Relaxed crystal structures

NbWC2 (P-6m2), relaxed in r2SCAN:
{"group": "P-6m2", "cell": {"a": 2.977, "c": 5.716}, "sites": [["Nb", "1a", 0, 0, 0], ["W", "1b", 0, 0, 0.5], ["C", "2h", "1/3", "2/3", 0.2616]]}

NbWC2 (Pmm2), relaxed in r2SCAN:
{"group": "Pmm2", "cell": {"a": 2.977, "b": 2.852, "c": 5.173}, "sites": [["Nb", "1a", 0, 0, 0], ["W", "1c", 0.5, 0, 0.5052], ["C", "1b", 0, 0.5, 0.346], ["C", "1d", 0.5, 0.5, 0.8244]]}

Nb2C (P-3m1), relaxed in PBEsol:
{"group": "P-3m1", "cell": {"a": 3.11, "c": 4.947}, "sites": [["Nb", "2d", "1/3", "2/3", 0.25], ["C", "1a", 0, 0, 0]]}

Nb2GaC (P63/mmc), relaxed in PBEsol:
{"group": "P6_3/mmc", "cell": {"a": 3.119, "c": 13.466}, "sites": [["Nb", "4f", "1/3", "2/3", 0.0898], ["Ga", "2d", "1/3", "2/3", 0.75], ["C", "2a", 0, 0, 0]]}

Nb2CH (P-3m1), relaxed in PBEsol:
{"group": "P-3m1", "cell": {"a": 3.126, "c": 4.986}, "sites": [["Nb", "2d", "1/3", "2/3", 0.2424], ["C", "1a", 0, 0, 0], ["H", "1b", 0, 0, 0.5]]}

Nb2CH (P3m1), relaxed in r2SCAN:
{"group": "P3m1", "cell": {"a": 3.182, "c": 5.086}, "sites": [["Nb", "1b", "1/3", "2/3", 0.235], ["Nb", "1c", "2/3", "1/3", 0.7646], ["C", "1a", 0, 0, 0.0036], ["H", "1b", "1/3", "2/3", 0.6086]]}
